Relaxed point defects in ZrFeCo (Imma)

Each is one defect in a periodic cell, named by the atoms that it adds and removes. Nearby atoms may have rearranged, and its site needn't be the most stable one. Unless it was free, the lattice is the bulk crystal's, which may come from another functional.

One Zr vacancy (Co16Fe16Zr15, net moment 47.1 μB), relaxed in r2SCAN:
47
Lattice="0 9.8137 0 5.1245 -4.9068 6.894 5.1245 4.9068 -6.894" pbc="T T T"
Co 6.336 11.04 -5.2
Zr 5.078 4.105 -4.105
Zr 5.078 8.162 -4.105
Fe 7.636 9.81 -3.489
Fe 7.636 12.271 -3.489
Zr 5.078 11.04 -2.75
Co 3.798 3.652 -1.764
Co 6.359 3.652 -1.764
Co 8.92 3.676 -1.768
Co 3.798 8.615 -1.764
Co 6.359 8.615 -1.764
Co 8.92 8.591 -1.768
Zr 2.794 6.134 -1.137
Zr 7.36 6.134 -1.138
Zr 2.54 1.227 -0.903
Zr 7.617 1.227 -0.904
Fe 5.078 2.455 -0.052
Fe 5.078 9.812 -0.052
Fe 10.203 2.452 -0.049
Fe 5.078 4.898 -0.046
Fe 10.203 4.908 -0.029
Fe 5.078 7.37 -0.046
Fe 10.203 7.359 -0.029
Fe 10.203 9.815 -0.049
Zr 2.451 3.756 0.824
Zr 7.706 3.756 0.824
Zr 2.451 8.512 0.824
Zr 7.706 8.511 0.824
Co 1.296 1.227 1.615
Co 8.861 1.227 1.615
Co 3.821 1.227 1.653
Co 6.336 1.227 1.652
Co 3.793 6.134 1.666
Co 6.363 6.134 1.666
Co 8.945 6.134 1.694
Zr 5.078 -1.247 2.514
Zr 5.078 3.7 2.514
Fe 2.592 -0.004 3.346
Fe 7.564 -0.004 3.347
Fe 2.592 2.457 3.346
Fe 7.564 2.457 3.347
Fe 7.645 4.904 3.405
Fe 7.645 7.363 3.405
Zr 5.078 1.227 4.327
Zr 5.079 6.134 4.279
Co 6.362 -1.232 5.126
Co 6.362 3.685 5.126

One Fe vacancy (Co16Fe15Zr16, net moment 42.8 μB), relaxed in r2SCAN:
47
Lattice="0 9.8137 0 5.1245 -4.9068 6.894 5.1245 4.9068 -6.894" pbc="T T T"
Fe 5.125 12.33 -6.891
Co 3.866 6.121 -5.193
Co 6.383 6.121 -5.193
Zr 5.125 3.758 -4.395
Zr 5.125 8.571 -4.342
Fe 2.562 2.453 -3.447
Fe 2.56 4.916 -3.441
Fe 7.689 4.916 -3.441
Fe 2.562 7.36 -3.447
Zr 5.125 6.119 -2.557
Zr 5.125 11.072 -2.645
Co 1.277 3.675 -1.701
Co 3.844 3.677 -1.734
Co 6.405 3.677 -1.734
Co 8.972 3.675 -1.701
Co 3.841 8.583 -1.741
Co 6.408 8.583 -1.741
Zr 2.614 1.222 -0.891
Zr 7.635 1.222 -0.891
Zr 2.56 6.149 -0.859
Zr 7.689 6.149 -0.859
Fe 5.125 0 0
Fe 5.125 2.445 -0.007
Fe 0 4.907 0
Fe 5.125 4.907 0
Fe 5.125 7.368 0.007
Zr 2.56 3.664 0.859
Zr 7.689 3.664 0.859
Zr 2.614 8.592 0.891
Zr 7.635 8.592 0.891
Co 3.841 1.231 1.741
Co 6.408 1.231 1.741
Co 1.277 6.139 1.701
Co 3.844 6.136 1.734
Co 6.405 6.136 1.734
Co 8.972 6.139 1.701
Zr 5.125 -1.258 2.645
Zr 5.125 3.695 2.557
Fe 2.562 -2.453 3.447
Fe 2.562 2.453 3.447
Fe 2.56 4.898 3.441
Fe 7.689 4.898 3.441
Zr 5.125 1.243 4.342
Zr 5.125 6.055 4.395
Co 3.866 3.692 5.193
Co 6.383 3.692 5.193
Fe 5.125 -2.516 6.891

One Co vacancy (Co15Fe16Zr16, net moment 43.3 μB), relaxed in r2SCAN:
47
Lattice="0 9.8137 0 5.1245 -4.9068 6.894 5.1245 4.9068 -6.894" pbc="T T T"
Fe 5.127 4.908 -6.877
Fe 5.127 7.359 -6.877
Co 3.868 6.134 -5.155
Co 3.849 11.04 -5.179
Zr 5.105 3.666 -4.327
Zr 5.105 8.601 -4.327
Fe 2.569 2.452 -3.436
Fe 2.569 9.815 -3.436
Zr 5.073 6.134 -2.565
Zr 5.164 11.04 -2.577
Co 1.279 3.677 -1.709
Co 3.843 3.68 -1.723
Co 6.407 3.684 -1.738
Co 1.279 8.59 -1.709
Co 3.843 8.587 -1.723
Co 6.407 8.584 -1.738
Zr 2.613 1.227 -0.882
Zr 7.711 1.227 -0.864
Zr 2.522 6.134 -0.87
Zr 7.652 6.134 -0.906
Fe 5.139 -0.001 0.004
Fe 5.139 2.454 0.004
Fe 5.118 4.909 -0.011
Fe 5.118 7.359 -0.011
Zr 2.581 3.694 0.88
Zr 7.682 3.704 0.869
Zr 2.581 8.573 0.88
Zr 7.682 8.564 0.869
Co 3.819 1.227 1.708
Co 6.406 1.227 1.723
Co 1.281 6.134 1.723
Co 3.838 6.134 1.732
Co 6.406 6.134 1.723
Zr 5.129 -1.25 2.578
Zr 5.129 3.704 2.578
Fe 2.56 0.002 3.43
Fe 7.672 -0.001 3.443
Fe 2.56 2.452 3.43
Fe 7.672 2.454 3.443
Fe 2.567 -2.449 3.455
Fe 2.567 4.902 3.455
Zr 5.1 1.227 4.311
Zr 5.159 6.134 4.353
Co 3.843 -1.227 5.17
Co 3.843 3.68 5.17
Fe 5.119 -0.005 6.886
Fe 5.119 2.458 6.886
